Relaxed surfaces of Ni2Mo3O8 (P63mc)

Miller indices refer to the conventional cell with roughly a = 5.7 Å, c = 9.7 Å. A slab's termination, or an adsorbate's site, needn't be the most stable one. Unless it was free, the lattice is the bulk crystal's, which may come from another functional.

A (11-20) slab (18 Mo, 12 Ni and 48 O atoms, net moment 18 μB), relaxed in r2SCAN+U with the first 20 atoms held:
78
Lattice="9.9375 0 0 0 9.9507 0 0 0 23.2388" pbc="T T F"
O 3.268 5.898 5.806
O 8.313 3.973 5.853
O 5.257 2.966 6.219
O 0.265 6.981 6.205
Mo 4.149 4.62 6.758
Mo 9.106 5.348 6.794
Mo 6.935 3.234 7.126
Mo 1.946 6.743 7.178
O 5.945 5.123 7.261
O 7.987 1.617 7.444
O 0.942 4.872 7.382
O 8.001 6.763 7.55
O 2.992 8.337 7.475
Ni 4.855 8.482 7.53
O 5.616 0.203 7.558
Ni 9.832 1.483 7.551
Ni 4.311 1.657 7.625
O 3.115 3.196 7.617
Ni 9.258 8.276 7.612
O 0.637 9.746 7.572
O 8.126 4.259 8.525
O 3.16 5.69 8.516
O 5.765 2.5 8.772
O 0.718 7.461 8.78
O 3.014 0.789 8.929
Mo 1.889 4.044 8.886
Mo 6.838 5.894 8.859
O 7.99 9.161 8.893
Mo 6.853 0.769 9.009
O 0.63 2.401 9.042
O 5.599 7.56 9.026
Mo 1.85 9.199 9.041
Ni 9.125 3.3 10.18
Ni 4.168 6.681 10.191
Ni 4.929 3.298 10.34
O 0.597 4.805 10.323
O 5.564 5.149 10.282
O 5.44 0.16 10.354
Mo 1.818 1.336 10.403
O 7.855 1.829 10.375
Ni 0.024 6.677 10.419
O 7.958 6.746 10.353
O 2.826 8.103 10.413
Mo 6.817 8.618 10.381
O 0.452 9.786 10.396
O 2.927 3.209 10.458
O 0.499 2.394 11.613
O 5.48 7.577 11.587
Mo 6.794 0.786 11.713
Mo 1.822 9.172 11.786
O 2.96 0.787 11.907
Mo 6.746 5.958 11.933
O 7.935 9.179 11.9
O 5.686 2.547 12.004
Mo 1.728 4.023 12.004
O 0.695 7.43 12.128
O 7.973 4.34 12.508
O 3.116 5.555 12.552
Ni 9.739 1.511 13.133
Ni 4.231 1.671 13.142
Ni 4.793 8.457 13.119
O 5.528 0.212 13.159
Ni 9.174 8.299 13.241
O 0.556 9.784 13.194
O 7.865 1.737 13.341
O 2.944 3.114 13.445
O 7.838 6.872 13.438
O 2.942 8.271 13.376
O 5.697 5.081 13.464
O 0.761 4.904 13.591
Mo 6.805 3.261 13.701
Mo 1.817 6.717 13.738
Mo 3.959 4.596 14.098
Mo 8.924 5.437 14.119
O 5.201 3.027 14.641
O 0.175 7.066 14.701
O 7.972 4.047 15.03
O 3.196 5.68 15.231

A (11-20) slab with CO added as an adsorbate (1 C, 18 Mo, 12 Ni and 49 O atoms, net moment 18 μB), relaxed in r2SCAN+U with the first 20 atoms held:
80
Lattice="9.9375 0 0 0 9.9507 0 0 0 23.2388" pbc="T T F"
O 3.268 5.898 5.806
O 8.313 3.973 5.853
O 5.257 2.966 6.219
O 0.265 6.981 6.205
Mo 4.149 4.62 6.758
Mo 9.106 5.348 6.794
Mo 6.935 3.234 7.126
Mo 1.946 6.743 7.178
O 5.945 5.123 7.261
O 7.987 1.617 7.444
O 0.942 4.872 7.382
O 8.001 6.763 7.55
O 2.992 8.337 7.475
Ni 4.855 8.482 7.53
O 5.616 0.203 7.558
Ni 9.832 1.483 7.551
Ni 4.311 1.657 7.625
O 3.115 3.196 7.617
Ni 9.258 8.276 7.612
O 0.637 9.746 7.572
O 8.132 4.267 8.542
O 3.163 5.669 8.493
O 5.768 2.505 8.761
O 0.74 7.461 8.806
O 3.006 0.796 8.901
Mo 1.894 4.036 8.865
Mo 6.812 5.898 8.857
O 7.974 9.151 8.891
Mo 6.857 0.768 9.016
O 5.566 7.546 9.027
O 0.6 2.429 9.058
Mo 1.847 9.197 9.051
Ni 9.105 3.311 10.209
Ni 4.149 6.649 10.242
O 5.421 0.176 10.337
Ni 4.945 3.286 10.336
O 5.549 5.137 10.274
Mo 1.827 1.34 10.369
O 7.868 1.824 10.373
O 2.939 3.204 10.448
O 0.714 4.816 10.4
Ni 9.88 6.614 10.36
O 7.881 6.768 10.36
O 2.89 8.128 10.353
Mo 6.774 8.619 10.374
O 0.434 9.838 10.351
O 5.454 7.588 11.602
Mo 6.784 0.77 11.706
O 0.561 2.412 11.687
Mo 1.828 9.163 11.676
O 2.976 0.767 11.843
Mo 6.712 5.943 11.938
O 0.679 7.457 11.941
O 7.927 9.17 11.867
O 5.691 2.536 11.991
Mo 1.77 3.983 11.989
O 3.01 5.551 12.3
O 7.967 4.316 12.433
O 5.539 0.179 13.127
Ni 4.234 1.616 13.091
Ni 9.193 8.274 13.144
O 0.584 9.76 13.127
Ni 9.731 1.463 13.158
O 2.943 8.279 13.239
O 7.871 1.709 13.318
O 2.939 3.067 13.319
Ni 4.891 8.321 13.285
O 7.826 6.873 13.412
O 0.76 4.856 13.487
O 5.747 5.056 13.492
Mo 1.847 6.72 13.589
Mo 6.792 3.24 13.693
Mo 3.962 4.584 14.032
Mo 8.934 5.421 14.035
O 5.234 2.968 14.636
O 0.193 7.05 14.553
O 8.019 4.04 14.973
O 3.198 5.924 14.988
C 5.005 8.293 15.263
O 5.07 8.382 16.38

A (11-20) slab with CO added as an adsorbate (1 C, 18 Mo, 12 Ni and 49 O atoms, net moment 18 μB), relaxed in r2SCAN+U with the first 20 atoms held:
80
Lattice="9.9375 0 0 0 9.9507 0 0 0 23.2388" pbc="T T F"
O 3.268 5.898 5.806
O 8.313 3.973 5.853
O 5.257 2.966 6.219
O 0.265 6.981 6.205
Mo 4.149 4.62 6.758
Mo 9.106 5.348 6.794
Mo 6.935 3.234 7.126
Mo 1.946 6.743 7.178
O 5.945 5.123 7.261
O 7.987 1.617 7.444
O 0.942 4.872 7.382
O 8.001 6.763 7.55
O 2.992 8.337 7.475
Ni 4.855 8.482 7.53
O 5.616 0.203 7.558
Ni 9.832 1.483 7.551
Ni 4.311 1.657 7.625
O 3.115 3.196 7.617
Ni 9.258 8.276 7.612
O 0.637 9.746 7.572
O 8.134 4.265 8.543
O 3.163 5.672 8.492
O 5.771 2.5 8.762
O 0.735 7.461 8.814
O 3.008 0.791 8.903
Mo 1.894 4.039 8.862
Mo 6.814 5.895 8.86
O 7.974 9.153 8.882
Mo 6.854 0.768 9.016
O 5.568 7.545 9.026
O 0.602 2.433 9.057
Mo 1.845 9.195 9.055
Ni 9.116 3.324 10.216
Ni 4.142 6.646 10.242
O 5.422 0.163 10.334
Ni 4.938 3.283 10.326
O 5.534 5.132 10.262
O 7.894 6.776 10.345
Mo 1.833 1.342 10.37
O 7.891 1.82 10.36
O 2.943 3.205 10.441
O 0.727 4.834 10.402
Ni 9.893 6.637 10.396
O 2.876 8.126 10.372
Mo 6.786 8.615 10.364
O 0.428 9.847 10.352
O 5.48 7.56 11.592
Mo 6.803 0.779 11.671
O 0.575 2.43 11.678
Mo 1.802 9.172 11.689
O 2.978 0.765 11.845
Mo 6.733 5.917 11.905
O 7.934 9.175 11.853
O 5.697 2.528 11.971
Mo 1.788 4 11.981
O 0.638 7.493 12
O 3.004 5.583 12.295
O 7.988 4.288 12.406
O 5.555 0.19 13.137
Ni 4.243 1.635 13.09
Ni 4.778 8.452 13.11
O 0.608 9.811 13.14
Ni 9.739 1.505 13.153
O 7.873 1.699 13.3
O 2.945 3.08 13.31
O 2.922 8.295 13.274
Ni 9.141 8.368 13.296
O 7.856 6.817 13.369
O 0.781 4.86 13.492
O 5.763 5.035 13.452
Mo 1.828 6.724 13.615
Mo 6.788 3.23 13.675
Mo 3.968 4.601 14.021
Mo 8.943 5.39 14.025
O 5.228 2.967 14.618
O 0.192 7.02 14.603
C 8.137 9.153 14.909
O 8.029 3.998 14.953
O 3.196 5.911 14.987
O 7.634 9.322 15.901

A (11-20) slab with CO added as an adsorbate (1 C, 18 Mo, 12 Ni and 49 O atoms, net moment 16 μB), relaxed in r2SCAN+U with the first 20 atoms held:
80
Lattice="9.9375 0 0 0 9.9507 0 0 0 23.2388" pbc="T T F"
O 3.268 5.898 5.806
O 8.313 3.973 5.853
O 5.257 2.966 6.219
O 0.265 6.981 6.205
Mo 4.149 4.62 6.758
Mo 9.106 5.348 6.794
Mo 6.935 3.234 7.126
Mo 1.946 6.743 7.178
O 5.945 5.123 7.261
O 7.987 1.617 7.444
O 0.942 4.872 7.382
O 8.001 6.763 7.55
O 2.992 8.337 7.475
Ni 4.855 8.482 7.53
O 5.616 0.203 7.558
Ni 9.832 1.483 7.551
Ni 4.311 1.657 7.625
O 3.115 3.196 7.617
Ni 9.258 8.276 7.612
O 0.637 9.746 7.572
O 8.136 4.264 8.542
O 3.158 5.669 8.492
O 5.767 2.504 8.762
O 0.735 7.453 8.805
O 3.001 0.797 8.91
Mo 1.886 4.03 8.866
Mo 6.817 5.892 8.86
O 7.973 9.156 8.883
Mo 6.853 0.772 9.013
O 5.574 7.546 9.019
Mo 1.847 9.191 9.041
O 0.6 2.416 9.084
Ni 9.107 3.313 10.245
Ni 4.142 6.643 10.205
O 5.423 0.174 10.339
Ni 4.921 3.28 10.326
O 5.528 5.128 10.255
O 7.892 6.782 10.347
O 2.888 8.12 10.35
Mo 1.824 1.327 10.395
O 7.878 1.825 10.365
O 0.7 4.791 10.406
Ni 9.886 6.597 10.361
Mo 6.781 8.621 10.363
O 0.437 9.818 10.354
O 2.922 3.197 10.455
O 5.466 7.566 11.576
Mo 6.799 0.79 11.687
Mo 1.825 9.148 11.68
O 0.578 2.363 11.767
O 2.978 0.749 11.861
Mo 6.713 5.927 11.9
O 0.679 7.439 11.943
O 7.927 9.174 11.854
O 5.683 2.533 11.971
Mo 1.741 3.946 12.006
O 2.975 5.534 12.316
O 7.973 4.306 12.401
O 5.549 0.193 13.138
Ni 4.242 1.635 13.102
Ni 9.172 8.265 13.115
Ni 4.792 8.449 13.113
O 0.57 9.721 13.099
O 7.854 1.737 13.299
O 2.93 3.062 13.342
O 2.932 8.264 13.264
Ni 9.76 1.427 13.355
O 5.737 5.041 13.436
O 7.819 6.864 13.367
O 0.744 4.852 13.502
Mo 1.829 6.7 13.611
Mo 6.79 3.242 13.676
Mo 3.957 4.589 14.026
Mo 8.912 5.424 14.019
O 0.165 7.047 14.543
O 5.232 2.958 14.614
C 0.391 2.36 14.917
O 7.986 4.055 14.971
O 3.175 5.9 14.994
O 0.883 2.61 15.902

A (11-20) slab with CO added as an adsorbate (1 C, 18 Mo, 12 Ni and 49 O atoms, net moment 16 μB), relaxed in r2SCAN+U with the first 20 atoms held:
80
Lattice="9.9375 0 0 0 9.9507 0 0 0 23.2388" pbc="T T F"
O 3.268 5.898 5.806
O 8.313 3.973 5.853
O 5.257 2.966 6.219
O 0.265 6.981 6.205
Mo 4.149 4.62 6.758
Mo 9.106 5.348 6.794
Mo 6.935 3.234 7.126
Mo 1.946 6.743 7.178
O 5.945 5.123 7.261
O 7.987 1.617 7.444
O 0.942 4.872 7.382
O 8.001 6.763 7.55
O 2.992 8.337 7.475
Ni 4.855 8.482 7.53
O 5.616 0.203 7.558
Ni 9.832 1.483 7.551
Ni 4.311 1.657 7.625
O 3.115 3.196 7.617
Ni 9.258 8.276 7.612
O 0.637 9.746 7.572
O 8.136 4.263 8.547
O 3.167 5.668 8.487
O 5.71 2.52 8.758
O 0.723 7.455 8.815
O 3.004 0.782 8.887
Mo 1.904 4.024 8.852
Mo 6.823 5.891 8.865
O 7.977 9.185 8.884
Mo 6.836 0.792 9.001
O 5.587 7.56 9.036
O 0.605 2.429 9.055
Mo 1.842 9.185 9.052
Ni 9.144 3.285 10.286
O 5.555 5.113 10.288
Ni 4.172 6.636 10.25
O 7.938 6.808 10.323
O 2.918 8.134 10.346
O 0.432 9.85 10.345
O 5.443 0.191 10.384
Mo 1.843 1.336 10.366
O 7.803 1.863 10.415
O 3.016 3.198 10.432
Ni 5.038 3.23 10.446
O 0.82 4.788 10.439
Ni 9.921 6.548 10.369
Mo 6.811 8.635 10.369
O 5.534 7.544 11.59
Mo 1.829 9.171 11.644
O 0.575 2.403 11.659
O 2.981 0.755 11.825
Mo 6.81 0.774 11.769
Mo 6.806 5.911 11.884
O 0.708 7.446 11.932
O 7.956 9.178 11.877
Mo 1.906 3.964 11.994
O 5.633 2.469 12.197
O 3.148 5.617 12.333
O 8.023 4.252 12.401
Ni 9.757 1.475 13.137
Ni 9.241 8.272 13.14
Ni 4.833 8.386 13.122
O 0.61 9.765 13.136
O 5.58 0.132 13.223
Ni 4.232 1.496 13.312
O 3.106 3.1 13.301
O 7.917 6.837 13.346
O 2.965 8.323 13.261
O 7.898 1.686 13.383
O 0.857 4.849 13.372
O 5.875 5.081 13.471
Mo 1.913 6.73 13.565
Mo 6.844 3.243 13.769
Mo 4.085 4.659 14.02
Mo 9.02 5.398 13.979
O 0.259 7.007 14.537
C 3.25 0.781 14.828
O 5.391 3.147 14.836
O 8.156 4.061 14.974
O 3.228 5.905 14.993
O 2.712 0.522 15.781

A (11-20) slab with CO added as an adsorbate (1 C, 18 Mo, 12 Ni and 49 O atoms, net moment 18 μB), relaxed in r2SCAN+U with the first 20 atoms held:
80
Lattice="9.9375 0 0 0 9.9507 0 0 0 23.2388" pbc="T T F"
O 3.268 5.898 5.806
O 8.313 3.973 5.853
O 5.257 2.966 6.219
O 0.265 6.981 6.205
Mo 4.149 4.62 6.758
Mo 9.106 5.348 6.794
Mo 6.935 3.234 7.126
Mo 1.946 6.743 7.178
O 5.945 5.123 7.261
O 7.987 1.617 7.444
O 0.942 4.872 7.382
O 8.001 6.763 7.55
O 2.992 8.337 7.475
Ni 4.855 8.482 7.53
O 5.616 0.203 7.558
Ni 9.832 1.483 7.551
Ni 4.311 1.657 7.625
O 3.115 3.196 7.617
Ni 9.258 8.276 7.612
O 0.637 9.746 7.572
O 8.135 4.264 8.543
O 3.159 5.671 8.492
O 5.768 2.503 8.76
O 0.736 7.455 8.804
O 3.006 0.794 8.911
Mo 1.887 4.032 8.864
Mo 6.816 5.894 8.861
O 7.975 9.156 8.89
Mo 6.851 0.769 9.017
O 5.575 7.547 9.018
Mo 1.848 9.194 9.043
O 0.605 2.417 9.076
Ni 9.105 3.314 10.221
Ni 4.139 6.649 10.2
O 5.411 0.163 10.328
Ni 4.915 3.284 10.318
O 5.524 5.132 10.255
Mo 1.828 1.327 10.395
O 7.872 1.825 10.371
O 0.691 4.798 10.397
Ni 9.882 6.611 10.362
O 7.885 6.776 10.357
O 2.876 8.117 10.357
Mo 6.779 8.622 10.367
O 0.438 9.823 10.369
O 2.923 3.205 10.453
O 5.46 7.57 11.575
Mo 6.771 0.789 11.683
O 0.575 2.38 11.738
Mo 1.824 9.15 11.7
O 2.986 0.75 11.86
Mo 6.699 5.928 11.911
O 7.922 9.19 11.864
O 5.657 2.534 11.972
Mo 1.743 3.974 11.995
O 0.674 7.433 11.955
O 2.971 5.541 12.318
O 7.957 4.311 12.418
O 5.531 0.194 13.135
Ni 4.222 1.641 13.106
Ni 9.173 8.265 13.135
Ni 4.791 8.442 13.118
Ni 9.71 1.419 13.234
O 0.62 9.703 13.152
O 7.813 1.731 13.297
O 2.935 8.25 13.277
O 2.895 3.058 13.35
O 7.811 6.862 13.375
O 0.734 4.847 13.51
O 5.717 5.049 13.455
Mo 1.815 6.701 13.625
Mo 6.756 3.248 13.682
Mo 3.931 4.588 14.035
Mo 8.9 5.417 14.027
O 5.192 2.971 14.625
O 0.156 7.042 14.561
C 0.511 2.235 14.864
O 7.985 4.032 14.968
O 3.151 5.884 15.016
O 0.949 2.509 15.862

A (11-20) slab with CO added as an adsorbate (1 C, 18 Mo, 12 Ni and 49 O atoms, net moment 18 μB), relaxed in r2SCAN+U with the first 20 atoms held:
80
Lattice="9.9375 0 0 0 9.9507 0 0 0 23.2388" pbc="T T F"
O 3.268 5.898 5.806
O 8.313 3.973 5.853
O 5.257 2.966 6.219
O 0.265 6.981 6.205
Mo 4.149 4.62 6.758
Mo 9.106 5.348 6.794
Mo 6.935 3.234 7.126
Mo 1.946 6.743 7.178
O 5.945 5.123 7.261
O 7.987 1.617 7.444
O 0.942 4.872 7.382
O 8.001 6.763 7.55
O 2.992 8.337 7.475
Ni 4.855 8.482 7.53
O 5.616 0.203 7.558
Ni 9.832 1.483 7.551
Ni 4.311 1.657 7.625
O 3.115 3.196 7.617
Ni 9.258 8.276 7.612
O 0.637 9.746 7.572
O 8.136 4.264 8.541
O 3.161 5.666 8.493
O 5.759 2.505 8.767
O 0.736 7.465 8.811
O 3.002 0.804 8.906
Mo 1.891 4.028 8.854
Mo 6.818 5.89 8.86
O 7.975 9.162 8.878
Mo 6.849 0.773 9.017
O 5.571 7.542 9.024
O 0.602 2.425 9.051
Mo 1.847 9.201 9.055
Ni 9.124 3.3 10.247
Ni 4.152 6.644 10.245
O 5.415 0.158 10.336
O 5.543 5.119 10.272
O 7.914 6.79 10.333
Mo 1.821 1.347 10.382
O 7.863 1.827 10.371
Ni 4.939 3.267 10.355
O 0.755 4.808 10.409
Ni 9.906 6.589 10.364
O 2.899 8.14 10.363
Mo 6.79 8.619 10.354
O 0.432 9.84 10.352
O 2.925 3.218 10.471
O 0.53 2.41 11.648
O 5.491 7.55 11.58
Mo 6.785 0.774 11.686
Mo 1.82 9.174 11.677
O 7.934 9.174 11.85
O 2.968 0.776 11.86
Mo 6.756 5.921 11.891
O 0.683 7.464 11.944
O 5.659 2.502 12.017
Mo 1.794 4.005 12.007
O 7.998 4.283 12.387
O 3.07 5.638 12.356
O 5.576 0.153 13.146
Ni 9.724 1.469 13.122
Ni 9.191 8.28 13.137
Ni 4.809 8.414 13.111
O 0.585 9.768 13.143
Ni 4.186 1.545 13.265
O 7.867 1.695 13.302
O 3.004 3.145 13.271
O 2.941 8.33 13.298
O 0.769 4.874 13.408
O 7.847 6.858 13.365
O 5.814 5.059 13.466
Mo 1.855 6.746 13.601
Mo 6.788 3.222 13.668
Mo 4.018 4.659 14.014
Mo 8.93 5.408 14.003
O 0.185 7.027 14.547
O 5.268 2.997 14.662
C 3.195 0.75 14.877
O 8.041 4.029 14.94
O 3.158 5.892 15.01
O 2.711 0.485 15.856

A (11-20) slab (18 Mo, 12 Ni and 48 O atoms, net moment 18 μB), relaxed in r2SCAN+U with the first 20 atoms held:
78
Lattice="9.9375 0 0 0 9.9507 0 0 0 23.2388" pbc="T T F"
O 3.268 5.898 5.806
O 8.313 3.973 5.853
O 5.257 2.966 6.219
O 0.265 6.981 6.205
Mo 4.149 4.62 6.758
Mo 9.106 5.348 6.794
Mo 6.935 3.234 7.126
Mo 1.946 6.743 7.178
O 5.945 5.123 7.261
O 7.987 1.617 7.444
O 0.942 4.872 7.382
O 8.001 6.763 7.55
O 2.992 8.337 7.475
Ni 4.855 8.482 7.53
O 5.616 0.203 7.558
Ni 9.832 1.483 7.551
Ni 4.311 1.657 7.625
O 3.115 3.196 7.617
Ni 9.258 8.276 7.612
O 0.637 9.746 7.572
O 8.135 4.265 8.543
O 3.161 5.674 8.493
O 5.769 2.501 8.761
O 0.735 7.458 8.808
O 3.004 0.793 8.909
Mo 1.892 4.037 8.862
Mo 6.814 5.893 8.86
O 7.973 9.152 8.886
Mo 6.853 0.767 9.016
O 5.569 7.544 9.022
Mo 1.843 9.193 9.05
O 0.607 2.425 9.063
Ni 9.112 3.313 10.218
Ni 4.14 6.649 10.221
O 5.417 0.166 10.334
Ni 4.931 3.282 10.326
O 5.532 5.131 10.26
Mo 1.826 1.336 10.381
O 7.88 1.82 10.366
O 2.932 3.202 10.445
O 0.716 4.814 10.399
Ni 9.882 6.611 10.367
O 7.887 6.773 10.353
O 2.88 8.128 10.364
Mo 6.778 8.615 10.365
O 0.427 9.838 10.354
O 5.465 7.564 11.586
Mo 6.791 0.778 11.684
O 0.559 2.411 11.694
Mo 1.804 9.163 11.687
O 2.967 0.76 11.858
Mo 6.715 5.923 11.917
O 7.922 9.169 11.86
O 5.685 2.529 11.973
Mo 1.769 3.987 11.993
O 0.669 7.453 11.954
O 2.989 5.561 12.306
O 7.973 4.298 12.419
O 5.538 0.194 13.132
Ni 4.233 1.638 13.096
Ni 9.174 8.271 13.149
Ni 4.775 8.451 13.115
O 0.56 9.758 13.141
Ni 9.724 1.471 13.165
O 7.862 1.705 13.301
O 2.924 3.069 13.326
O 2.914 8.283 13.272
O 7.829 6.848 13.382
O 0.755 4.854 13.5
O 5.742 5.035 13.458
Mo 1.822 6.711 13.619
Mo 6.778 3.232 13.683
Mo 3.952 4.591 14.032
Mo 8.921 5.405 14.032
O 5.217 2.961 14.621
O 0.17 7.041 14.562
O 8.004 4.017 14.962
O 3.178 5.905 14.995

A (11-20) slab with H2O added as an adsorbate (2 H, 18 Mo, 12 Ni and 49 O atoms, net moment 18 μB), relaxed in r2SCAN+U with the first 20 atoms held:
81
Lattice="9.9375 0 0 0 9.9507 0 0 0 23.2388" pbc="T T F"
O 3.268 5.898 5.806
O 8.313 3.973 5.853
O 5.257 2.966 6.219
O 0.265 6.981 6.205
Mo 4.149 4.62 6.758
Mo 9.106 5.348 6.794
Mo 6.935 3.234 7.126
Mo 1.946 6.743 7.178
O 5.945 5.123 7.261
O 7.987 1.617 7.444
O 0.942 4.872 7.382
O 8.001 6.763 7.55
O 2.992 8.337 7.475
Ni 4.855 8.482 7.53
O 5.616 0.203 7.558
Ni 9.832 1.483 7.551
Ni 4.311 1.657 7.625
O 3.115 3.196 7.617
Ni 9.258 8.276 7.612
O 0.637 9.746 7.572
O 8.133 4.268 8.538
O 3.165 5.668 8.493
O 5.764 2.506 8.763
O 0.741 7.46 8.804
O 3.007 0.795 8.906
Mo 1.894 4.035 8.866
Mo 6.813 5.899 8.855
O 7.975 9.149 8.892
Mo 6.857 0.767 9.016
O 5.57 7.546 9.021
O 0.603 2.427 9.057
Mo 1.847 9.197 9.052
Ni 9.102 3.306 10.196
Ni 4.156 6.657 10.232
O 5.423 0.175 10.342
Ni 4.946 3.29 10.34
O 5.554 5.139 10.276
O 0.431 9.835 10.349
Mo 1.825 1.337 10.373
O 7.861 1.826 10.374
O 0.703 4.815 10.399
Ni 9.874 6.616 10.355
O 7.876 6.758 10.372
O 2.885 8.125 10.355
Mo 6.774 8.618 10.379
O 2.932 3.206 10.456
O 5.456 7.589 11.587
Mo 6.781 0.768 11.716
O 0.547 2.407 11.686
Mo 1.821 9.158 11.677
O 2.968 0.763 11.851
O 0.67 7.45 11.945
O 7.929 9.168 11.87
O 5.686 2.543 11.997
Mo 1.751 3.979 11.99
Mo 6.698 5.95 11.951
O 3.002 5.537 12.327
O 7.946 4.317 12.453
O 5.543 0.19 13.126
Ni 4.23 1.612 13.099
O 0.576 9.754 13.126
Ni 9.726 1.456 13.161
O 2.926 8.265 13.242
Ni 9.184 8.268 13.151
O 7.869 1.713 13.33
O 2.928 3.064 13.327
Ni 4.872 8.354 13.273
O 7.798 6.88 13.448
O 0.744 4.848 13.488
O 5.718 5.06 13.504
Mo 1.836 6.716 13.588
Mo 6.783 3.237 13.698
Mo 3.95 4.566 14.038
Mo 8.92 5.421 14.045
O 5.226 2.963 14.641
O 0.186 7.043 14.561
O 7.993 4.054 14.991
O 3.191 5.925 15.018
O 4.959 7.947 15.286
H 4.314 7.212 15.43
H 5.823 7.611 15.556

A (11-20) slab with H2O added as an adsorbate (2 H, 18 Mo, 12 Ni and 49 O atoms, net moment 16 μB), relaxed in r2SCAN+U with the first 20 atoms held:
81
Lattice="9.9375 0 0 0 9.9507 0 0 0 23.2388" pbc="T T F"
O 3.268 5.898 5.806
O 8.313 3.973 5.853
O 5.257 2.966 6.219
O 0.265 6.981 6.205
Mo 4.149 4.62 6.758
Mo 9.106 5.348 6.794
Mo 6.935 3.234 7.126
Mo 1.946 6.743 7.178
O 5.945 5.123 7.261
O 7.987 1.617 7.444
O 0.942 4.872 7.382
O 8.001 6.763 7.55
O 2.992 8.337 7.475
Ni 4.855 8.482 7.53
O 5.616 0.203 7.558
Ni 9.832 1.483 7.551
Ni 4.311 1.657 7.625
O 3.115 3.196 7.617
Ni 9.258 8.276 7.612
O 0.637 9.746 7.572
O 8.135 4.269 8.537
O 3.166 5.671 8.492
O 5.761 2.506 8.767
O 0.735 7.454 8.805
O 3.004 0.791 8.909
Mo 1.894 4.037 8.864
Mo 6.813 5.9 8.855
O 7.971 9.146 8.889
Mo 6.858 0.766 9.014
O 5.57 7.546 9.023
Mo 1.842 9.191 9.044
O 0.616 2.421 9.054
Ni 9.112 3.298 10.195
Ni 4.157 6.661 10.225
O 5.429 0.177 10.348
Ni 4.956 3.293 10.346
O 5.559 5.143 10.281
O 2.879 8.117 10.347
O 0.426 9.833 10.348
Mo 1.825 1.328 10.38
O 7.867 1.822 10.368
O 0.707 4.807 10.394
Ni 9.87 6.6 10.354
O 7.87 6.757 10.376
Mo 6.775 8.617 10.386
O 2.931 3.195 10.454
O 5.452 7.608 11.601
Mo 6.798 0.764 11.715
O 0.524 2.405 11.674
Mo 1.811 9.142 11.669
O 2.964 0.745 11.856
O 0.665 7.437 11.942
O 7.943 9.164 11.867
O 5.697 2.536 11.998
Mo 1.76 3.958 11.985
Mo 6.69 5.96 11.965
O 3.024 5.509 12.343
O 7.936 4.321 12.456
O 5.568 0.182 13.131
Ni 4.242 1.594 13.091
O 0.578 9.737 13.142
Ni 9.74 1.448 13.159
O 2.911 8.223 13.205
Ni 9.19 8.256 13.16
O 7.884 1.708 13.328
O 2.949 3.051 13.322
Ni 4.824 8.382 13.262
O 0.732 4.833 13.447
O 5.725 5.055 13.522
O 7.807 6.876 13.455
Mo 1.838 6.685 13.58
Mo 6.794 3.231 13.7
Mo 3.964 4.547 14.049
Mo 8.92 5.415 14.049
O 5.24 2.945 14.645
O 0.196 7.016 14.576
O 8.002 4.043 14.996
O 3.173 5.894 15.027
O 4.804 8.042 15.271
H 4.234 7.247 15.41
H 5.671 7.83 15.63

A (11-20) slab with H2O added as an adsorbate (2 H, 18 Mo, 12 Ni and 49 O atoms, net moment 18 μB), relaxed in r2SCAN+U with the first 20 atoms held:
81
Lattice="9.9375 0 0 0 9.9507 0 0 0 23.2388" pbc="T T F"
O 3.268 5.898 5.806
O 8.313 3.973 5.853
O 5.257 2.966 6.219
O 0.265 6.981 6.205
Mo 4.149 4.62 6.758
Mo 9.106 5.348 6.794
Mo 6.935 3.234 7.126
Mo 1.946 6.743 7.178
O 5.945 5.123 7.261
O 7.987 1.617 7.444
O 0.942 4.872 7.382
O 8.001 6.763 7.55
O 2.992 8.337 7.475
Ni 4.855 8.482 7.53
O 5.616 0.203 7.558
Ni 9.832 1.483 7.551
Ni 4.311 1.657 7.625
O 3.115 3.196 7.617
Ni 9.258 8.276 7.612
O 0.637 9.746 7.572
O 8.135 4.27 8.538
O 3.166 5.662 8.488
O 5.759 2.508 8.763
O 0.734 7.46 8.809
O 3.002 0.803 8.906
Mo 1.891 4.029 8.858
Mo 6.816 5.899 8.856
O 7.976 9.155 8.885
Mo 6.856 0.768 9.014
O 0.603 2.426 9.046
O 5.57 7.547 9.025
Mo 1.847 9.201 9.053
Ni 9.122 3.288 10.228
O 5.424 0.173 10.343
Ni 4.947 3.292 10.339
O 5.558 5.141 10.283
Ni 4.163 6.664 10.255
O 0.431 9.836 10.35
Mo 1.815 1.342 10.38
O 7.857 1.825 10.373
O 0.746 4.802 10.418
Ni 9.898 6.589 10.362
O 7.899 6.777 10.353
O 2.89 8.132 10.358
Mo 6.782 8.62 10.373
O 2.925 3.219 10.483
O 0.517 2.402 11.643
O 5.475 7.59 11.597
Mo 6.789 0.765 11.712
Mo 1.826 9.168 11.677
O 2.968 0.774 11.854
Mo 6.73 5.953 11.934
O 0.682 7.452 11.943
O 7.937 9.169 11.866
O 5.688 2.543 11.998
Mo 1.779 3.993 12.012
O 7.97 4.311 12.431
O 3.069 5.609 12.371
O 5.553 0.19 13.131
Ni 9.737 1.458 13.13
Ni 4.241 1.604 13.106
Ni 9.196 8.268 13.148
O 0.579 9.751 13.131
O 7.881 1.706 13.322
O 2.974 3.088 13.299
O 2.939 8.307 13.26
Ni 4.887 8.355 13.278
O 0.761 4.86 13.413
O 7.816 6.883 13.44
O 5.776 5.076 13.509
Mo 1.87 6.749 13.582
Mo 6.801 3.234 13.685
Mo 3.996 4.612 14.012
Mo 8.931 5.424 14.031
O 5.264 2.971 14.64
O 0.196 7.022 14.558
O 8.021 4.065 14.979
O 3.202 5.919 15.028
O 4.932 7.982 15.298
H 4.311 7.227 15.44
H 5.791 7.704 15.633
